Relaxed crystal structures

CeAl3 (Pm-3m), relaxed in r2SCAN:
{"group": "Pm-3m", "cell": {"a": 4.339}, "sites": [["Ce", "1a", 0, 0, 0], ["Al", "3c", 0, 0.5, 0.5]]}

UAl3 (P63/mmc), relaxed in r2SCAN:
{"group": "P6_3/mmc", "cell": {"a": 6.239, "c": 4.668}, "sites": [["U", "2c", "1/3", "2/3", 0.25], ["Al", "6h", 0.8512, 0.7024, 0.25]]}

UAl3 (I4/mmm), relaxed in r2SCAN:
{"group": "I4/mmm", "cell": {"a": 4.316, "c": 8.49}, "sites": [["U", "2a", 0, 0, 0], ["Al", "2b", 0, 0, 0.5], ["Al", "4d", 0, 0.5, 0.25]]}
